Relaxed surfaces of WMoSi4 (P4/mmm)

Miller indices refer to the conventional cell with roughly a = 3.2 Å, c = 7.8 Å. A slab's termination, or an adsorbate's site, needn't be the most stable one. Unless it was free, the lattice is the bulk crystal's, which may come from another functional.

A (101) slab (5 Mo, 20 Si and 5 W atoms), relaxed in r2SCAN:
30
Lattice="3.2064 0 0 0 8.4446 0 0 0 28.5948" pbc="T T F"
Si 1.603 0.48 7.513
Si 0 4.72 7.512
Mo 1.603 2.952 8.433
W 0 7.164 8.446
Si 0 1.184 9.321
Si 1.603 5.391 9.327
Si 0 3.574 10.313
Si 1.603 7.81 10.33
W 0 5.996 11.35
Mo 1.603 1.774 11.353
Si 1.603 4.186 12.318
Si 0 8.422 12.321
Si 0 2.367 13.3
Si 1.603 6.597 13.306
Mo 1.603 0.57 14.297
W 0 4.792 14.297
Si 1.603 2.987 15.289
Si 0 7.218 15.295
Si 0 1.163 16.274
Si 1.603 5.398 16.277
W 0 3.588 17.245
Mo 1.603 7.81 17.242
Si 1.603 1.774 18.265
Si 0 6.011 18.282
Si 1.603 4.193 19.268
Si 0 8.401 19.273
W 0 2.42 20.149
Mo 1.603 6.633 20.162
Si 1.603 0.66 21.081
Si 0 4.864 21.083

A (110) slab (5 Mo, 20 Si and 5 W atoms), relaxed in r2SCAN:
30
Lattice="4.5346 0 0 0 7.8121 0 0 0 23.8091" pbc="T T F"
Si 0 1.257 7.339
Si 0 6.555 7.339
Si 2.267 2.642 7.386
Si 2.267 5.17 7.386
W 2.267 0 7.479
Mo 0 3.906 7.465
Si 2.267 1.293 9.625
Si 0 2.622 9.615
Si 0 5.19 9.615
Si 2.267 6.519 9.625
W 0 0 9.657
Mo 2.267 3.906 9.665
W 2.267 0 11.905
Si 0 1.306 11.905
Si 2.267 2.611 11.905
Mo 0 3.906 11.905
Si 2.267 5.201 11.905
Si 0 6.506 11.905
Mo 2.267 3.906 14.144
W 0 0 14.152
Si 2.267 1.293 14.185
Si 0 2.622 14.194
Si 0 5.19 14.194
Si 2.267 6.519 14.185
W 2.267 0 16.33
Mo 0 3.906 16.344
Si 2.267 2.642 16.423
Si 2.267 5.17 16.423
Si 0 1.257 16.47
Si 0 6.555 16.47

A (103) slab (6 Mo, 24 Si and 6 W atoms), relaxed in r2SCAN:
36
Lattice="3.2064 0 0 0 12.3919 0 0 0 24.8719" pbc="T T F"
Si 1.603 5.382 7.345
Si 0 3.177 7.435
Si 1.603 9.375 7.438
Si 0 11.585 7.354
Mo 1.603 1.222 7.473
W 0 7.417 7.491
Si 0 0.786 9.373
Si 1.603 2.833 9.397
W 0 4.901 9.375
Si 1.603 6.988 9.396
Si 0 9.039 9.41
Mo 1.603 11.09 9.383
Si 1.603 0.359 11.425
W 0 2.426 11.439
Si 1.603 4.486 11.408
Si 0 6.559 11.434
Mo 1.603 8.623 11.448
Si 0 10.68 11.407
Si 1.603 2.024 13.447
Mo 1.603 6.152 13.424
Si 0 8.216 13.438
W 0 12.349 13.433
Si 0 4.095 13.465
Si 1.603 10.289 13.464
Si 0 1.597 15.499
Mo 1.603 3.684 15.489
Si 0 5.736 15.462
Si 1.603 7.787 15.475
W 0 9.874 15.497
Si 1.603 11.941 15.475
Mo 1.603 1.161 17.399
Si 1.603 5.4 17.434
W 0 7.357 17.381
Si 0 11.598 17.437
Si 0 3.19 17.518
Si 1.603 9.393 17.527

A (001) slab (2 Mo, 8 Si and 2 W atoms), relaxed in r2SCAN with the first 4 atoms held:
12
Lattice="3.2064 0 0 0 3.2064 0 0 0 29.0369" pbc="T T F"
W 0 0 12.562
Si 1.603 1.603 13.855
Si 0 0 15.182
Mo 1.603 1.603 16.468
Si 0 0 7.467
Mo 1.603 1.603 8.686
Si 0 0 9.956
Si 1.603 1.603 11.252
Si 0 0 17.771
Si 1.603 1.603 19.067
W 0 0 20.342
Si 1.603 1.603 21.586

A (321) slab (12 Mo, 48 Si and 12 W atoms), relaxed in r2SCAN:
72
Lattice="9.0328 0 0 3.3418 10.0632 0 0 0 25.0522" pbc="T T F"
Si 3.426 7.277 7.422
Si 7.925 7.285 7.436
W 5.685 6.222 7.794
Mo 10.202 6.201 7.778
Si 3.373 4.887 8.019
Si 7.886 4.876 7.989
Si 5.675 3.709 8.265
Si 10.189 3.712 8.305
Mo 3.384 2.427 8.673
W 7.903 2.428 8.693
Si 1.093 1.137 8.832
Si 5.616 1.157 8.874
Si 11.304 9.954 9.126
Si 6.779 9.96 9.158
W 4.486 8.637 9.435
Mo 8.998 8.655 9.426
Si 6.749 7.4 9.665
Si 11.249 7.392 9.653
Si 4.496 6.094 10.026
Si 9.024 6.104 10.014
Mo 2.247 4.822 10.37
W 6.765 4.826 10.364
Si 4.497 3.546 10.619
Si 9.021 3.554 10.632
Si 2.267 2.294 10.908
Si 6.776 2.292 10.924
Mo 4.519 1.022 11.228
W 9.038 1.022 11.226
Si 5.602 9.813 11.486
Si 10.115 9.805 11.481
Si 3.356 8.538 11.735
Si 7.886 8.543 11.733
W 5.617 7.27 12.057
Mo 10.131 7.273 12.059
Si 3.359 5.989 12.372
Si 7.887 5.995 12.371
Si 5.626 4.712 12.681
Si 10.154 4.718 12.681
Mo 3.382 3.434 12.993
W 7.896 3.437 12.995
Si 1.124 2.169 13.317
Si 5.627 2.164 13.319
Si 3.398 0.901 13.572
Si 7.911 0.894 13.566
W 4.475 9.685 13.827
Mo 8.994 9.685 13.824
Si 6.737 8.415 14.128
Si 11.246 8.413 14.144
Si 4.492 7.153 14.42
Si 9.015 7.16 14.433
Mo 2.233 5.885 14.683
W 6.748 5.881 14.689
Si 4.488 4.603 15.038
Si 9.016 4.612 15.026
Si 2.263 3.315 15.4
Si 6.764 3.307 15.387
Mo 4.515 2.052 15.626
W 9.027 2.07 15.617
Si 6.733 0.747 15.895
Si 2.209 0.753 15.926
Si 3.387 9.57 16.22
Si 7.897 9.55 16.178
W 5.61 8.279 16.359
Mo 10.129 8.28 16.379
Si 3.324 6.995 16.747
Si 7.838 6.998 16.787
Si 10.14 5.82 17.033
Si 5.626 5.831 17.063
Mo 3.311 4.506 17.274
W 7.828 4.485 17.259
Si 5.588 3.422 17.617
Si 10.087 3.43 17.63

A (221) slab (10 Mo, 40 Si and 10 W atoms), relaxed in r2SCAN with the first 22 atoms held:
60
Lattice="4.5346 0 0 2.2673 15.7879 0 0 0 25.7683" pbc="T T F"
Mo 4.535 11.271 10.92
Si 2.267 12.544 11.105
Si 4.535 13.857 11.296
W 2.267 15.137 11.481
Si 2.267 0.628 11.667
Si 4.535 1.942 11.858
Mo 2.267 3.214 12.042
Si 4.535 4.487 12.227
Si 2.267 5.801 12.418
W 4.535 7.08 12.603
Si 2.267 8.359 12.789
Si 4.535 9.673 12.979
Mo 2.267 10.946 13.164
Si 4.535 12.218 13.349
Si 2.267 13.532 13.539
W 4.535 14.811 13.725
Si 4.535 0.302 13.911
Si 2.267 1.616 14.101
Mo 4.535 2.889 14.286
Si 2.267 4.161 14.471
Si 4.535 5.475 14.661
W 2.267 6.754 14.847
Si 4.535 2.911 7.222
Mo 2.267 3.86 7.65
Si 4.535 5.195 7.782
Si 2.267 6.466 7.945
W 4.535 7.717 8.231
Si 2.267 8.985 8.268
Si 4.535 10.339 8.509
Mo 2.267 11.587 8.765
Si 4.535 12.87 8.877
Si 2.267 14.211 9.027
Si 4.535 0.923 9.374
W 4.535 15.451 9.363
Si 2.267 2.221 9.493
Mo 4.535 3.559 9.821
Si 2.267 4.802 9.978
Si 4.535 6.118 10.174
W 2.267 7.408 10.383
Si 4.535 8.688 10.538
Si 2.267 10.004 10.708
Si 4.535 8.032 15.044
Si 2.267 9.344 15.24
Mo 4.535 10.618 15.376
Si 2.267 11.896 15.596
Si 4.535 13.214 15.781
W 2.267 14.46 15.947
Si 2.267 0.029 16.271
Si 4.535 1.318 16.346
Mo 2.267 2.578 16.417
Si 4.535 3.816 16.706
Si 2.267 5.166 16.93
W 4.535 6.44 16.987
Si 2.267 7.665 17.305
Si 4.535 9.034 17.434
Mo 2.267 10.297 17.553
Si 4.535 11.573 17.789
Si 2.267 12.812 18.003
W 4.535 14.172 18.1
Si 2.267 15.067 18.638

A (105) slab (8 Mo, 32 Si and 8 W atoms), relaxed in r2SCAN:
48
Lattice="3.2064 0 0 0 17.8342 0 0 0 25.4914" pbc="T T F"
Si 1.603 1.537 7.444
Si 0 10.451 7.469
Mo 1.603 12.331 7.931
W 0 3.416 7.952
Si 1.603 5.353 8.327
Si 0 14.263 8.322
Si 0 7.456 8.749
Si 1.603 16.358 8.727
W 0 0.558 9.223
Mo 1.603 9.465 9.232
Si 1.603 2.562 9.737
Si 0 11.477 9.719
Si 0 4.562 10.195
Si 1.603 13.473 10.175
Mo 1.603 6.562 10.628
W 0 15.483 10.617
Si 0 8.578 11.063
Si 1.603 17.497 11.06
Si 0 1.66 11.576
Si 1.603 10.578 11.569
Mo 1.603 3.689 12.073
W 0 12.607 12.064
Si 0 5.688 12.516
Si 1.603 14.61 12.513
Si 1.603 7.725 12.978
Si 0 16.647 12.975
Mo 1.603 0.812 13.418
W 0 9.729 13.427
Si 0 2.841 13.916
Si 1.603 11.758 13.923
Si 1.603 4.838 14.431
Si 0 13.758 14.429
W 0 6.853 14.874
Mo 1.603 15.773 14.863
Si 1.603 8.862 15.317
Si 0 17.773 15.297
Si 1.603 1.939 15.755
Si 0 10.858 15.772
W 0 3.944 16.268
Mo 1.603 12.871 16.26
Si 0 14.879 16.742
Si 1.603 5.977 16.764
Si 0 8.072 17.17
Si 1.603 16.983 17.164
W 0 1.085 17.539
Mo 1.603 10.004 17.56
Si 1.603 2.964 18.048
Si 0 11.885 18.023

A (205) slab (10 Mo, 40 Si and 10 W atoms), relaxed in r2SCAN with the first 22 atoms held:
60
Lattice="3.2064 0 0 0 22.3863 0 0 0 25.7611" pbc="T T F"
W 0 5.452 10.92
Si 1.603 3.402 11.113
Si 0 1.327 11.282
Mo 1.603 21.668 11.479
Si 0 19.622 11.677
Si 1.603 17.548 11.846
W 0 15.497 12.039
Si 1.603 13.447 12.232
Si 0 11.372 12.4
Mo 1.603 9.327 12.598
Si 0 7.281 12.796
Si 1.603 5.206 12.965
W 0 3.156 13.158
Si 1.603 1.106 13.351
Si 0 21.417 13.519
Mo 1.603 19.372 13.717
Si 0 17.326 13.915
Si 1.603 15.251 14.084
W 0 13.201 14.277
Si 1.603 11.151 14.47
Si 0 9.076 14.638
Mo 1.603 7.03 14.836
Si 1.603 22.047 7.456
Si 1.603 18.071 7.729
W 0 20.095 7.666
Si 0 15.883 7.997
Mo 1.603 13.941 8.206
Si 0 11.908 8.276
Si 1.603 9.716 8.554
Si 1.603 5.737 8.841
W 0 7.767 8.789
Si 0 3.544 9.131
Mo 1.603 1.561 9.284
Si 0 21.943 9.385
Si 1.603 19.87 9.603
W 0 17.774 9.78
Si 1.603 15.72 9.979
Si 0 13.676 10.141
Mo 1.603 11.602 10.339
Si 0 9.561 10.552
Si 1.603 7.524 10.732
Si 0 4.965 15.047
Si 1.603 2.93 15.216
W 0 0.876 15.421
Si 1.603 21.184 15.595
Si 0 19.137 15.77
Mo 1.603 17.098 15.974
Si 0 15.001 16.176
Si 1.603 12.935 16.374
W 0 10.924 16.465
Si 1.603 8.939 16.628
Si 0 6.735 16.912
Mo 1.603 4.714 16.986
Si 0 2.765 17.204
Si 1.603 0.58 17.487
W 0 20.926 17.535
Si 1.603 18.98 17.761
Si 0 16.778 18.024
Mo 1.603 14.758 18.104
Si 0 12.805 18.294

A (104) slab (7 Mo, 28 Si and 7 W atoms), relaxed in r2SCAN with the first 16 atoms held:
42
Lattice="3.2064 0 0 0 15.0176 0 0 0 26.1162" pbc="T T F"
Mo 1.603 12.942 10.97
Si 0 14.98 11.235
Si 1.603 2.022 11.534
W 0 4.064 11.804
Si 1.603 6.106 12.074
Si 0 8.165 12.374
Mo 1.603 10.203 12.638
Si 0 12.242 12.903
Si 1.603 14.301 13.202
W 0 1.325 13.472
Si 1.603 3.367 13.742
Si 0 5.427 14.042
Mo 1.603 7.465 14.306
Si 0 9.503 14.571
Si 1.603 11.563 14.87
W 0 13.605 15.14
Si 0 1.486 7.456
Mo 1.603 3.41 7.736
Si 0 5.374 7.946
Si 1.603 7.558 8.148
W 0 9.545 8.578
Si 1.603 11.496 8.782
Si 0 13.639 9.022
Mo 1.603 0.678 9.31
Si 0 2.722 9.593
Si 1.603 4.762 9.851
W 0 6.799 10.111
Si 1.603 8.863 10.405
Si 0 10.888 10.693
Si 1.603 0.646 15.427
Si 0 2.668 15.725
Mo 1.603 4.735 15.997
Si 0 6.757 16.248
Si 1.603 8.805 16.502
W 0 10.846 16.806
Si 1.603 12.926 17.099
Si 0 0.034 17.325
Mo 1.603 1.976 17.547
Si 0 3.962 17.95
Si 1.603 6.15 18.167
W 0 8.119 18.361
Si 1.603 10.045 18.676

A (112) slab (6 Mo, 24 Si and 6 W atoms), relaxed in r2SCAN:
36
Lattice="4.5346 0 0 0 9.0328 0 0 0 25.8423" pbc="T T F"
Si 0 4.941 7.245
Si 0 0.348 7.311
Mo 2.267 1.023 8.101
W 2.267 5.533 8.117
Si 0 2.203 8.74
Si 0 6.733 8.742
Si 2.267 3.319 9.239
Si 2.267 7.845 9.231
W 0 4.465 10.001
Mo 0 8.977 10.001
Si 2.267 1.056 10.615
Si 2.267 5.589 10.63
Si 0 2.203 11.289
Si 0 6.725 11.297
W 2.267 3.331 11.935
Mo 2.267 7.848 11.942
Si 0 4.47 12.586
Si 0 8.976 12.577
Si 2.267 1.076 13.256
Si 2.267 5.602 13.265
W 0 2.215 13.907
Mo 0 6.731 13.9
Si 2.267 7.853 14.545
Si 2.267 3.342 14.553
Si 0 4.489 15.227
Si 0 8.989 15.212
W 2.267 1.081 15.842
Mo 2.267 5.602 15.841
Si 0 2.226 16.604
Si 0 6.733 16.612
Si 2.267 3.342 17.102
Si 2.267 7.846 17.1
W 0 0.012 17.726
Mo 0 4.522 17.742
Si 2.267 5.197 18.532
Si 2.267 0.605 18.597

A (211) slab (8 Mo, 32 Si and 8 W atoms), relaxed in r2SCAN:
48
Lattice="7.1698 0 0 -2.8679 7.9427 0 0 0 25.5588" pbc="T T F"
Si 4.485 2.779 7.474
Si -0.511 6.758 7.46
W 4.317 0.33 7.989
Mo -0.679 4.286 7.971
Si 6.504 1.647 8.343
Si 1.476 5.628 8.362
Si 1.419 3.142 8.811
Si 3.575 7.114 8.788
W 1.452 0.514 9.28
Mo 3.59 4.49 9.275
Si 3.569 1.944 9.676
Si -1.447 5.895 9.659
Si 5.752 3.348 10.189
Si 0.732 7.305 10.208
W 5.742 0.782 10.706
Mo 0.727 4.751 10.709
Si 0.721 2.185 11.14
Si 2.876 6.151 11.135
Si 2.876 3.615 11.578
Si -2.145 7.572 11.575
W 2.864 1.038 12.067
Mo 5.013 5.008 12.066
Si 5.016 2.45 12.542
Si -0.004 6.41 12.547
Si 0.004 3.863 13.012
Si 2.154 7.822 13.016
W 0.004 1.292 13.492
Mo 2.157 5.264 13.493
Si 2.145 2.701 13.984
Si 4.294 6.658 13.981
Si 2.147 0.145 14.419
Si 4.294 4.122 14.423
W 4.296 1.547 14.853
Mo -0.727 5.521 14.85
Si -0.732 2.967 15.35
Si 1.418 6.925 15.369
Si 6.469 0.386 15.883
Si 1.447 4.378 15.9
W 1.416 1.816 16.279
Mo 3.58 5.783 16.284
Si -1.419 7.13 16.747
Si 3.594 3.159 16.771
Si 3.534 0.683 17.216
Si -1.476 4.644 17.196
W 5.721 2 17.57
Mo 0.679 5.986 17.588
Si 0.511 3.515 18.099
Si 2.685 7.494 18.084

A (102) slab (5 Mo, 20 Si and 5 W atoms), relaxed in r2SCAN with the first 12 atoms held:
30
Lattice="3.2064 0 0 0 10.1071 0 0 0 26.7348" pbc="T T F"
Si 0 1.979 11.083
Mo 1.603 10.075 11.507
Si 0 8.063 11.93
Si 1.603 6.02 12.327
W 0 4.004 12.746
Si 1.603 1.987 13.165
Si 0 10.051 13.562
Mo 1.603 8.04 13.985
Si 0 6.029 14.408
Si 1.603 3.986 14.805
W 0 1.969 15.224
Si 1.603 10.06 15.643
Si 1.603 9.996 7.464
W 0 8.081 7.892
Si 1.603 6.082 8.178
Si 0 3.92 8.692
Mo 1.603 1.978 9.07
Si 0 0.001 9.398
Si 1.603 8.075 9.843
W 0 6.007 10.246
Si 1.603 4.003 10.676
Si 0 8.03 16.05
Mo 1.603 6.04 16.481
Si 0 3.973 16.909
Si 1.603 1.944 17.334
W 0 10.068 17.654
Si 1.603 8.123 18.04
Si 0 5.942 18.549
Mo 1.603 3.95 18.853
Si 0 2.031 19.261
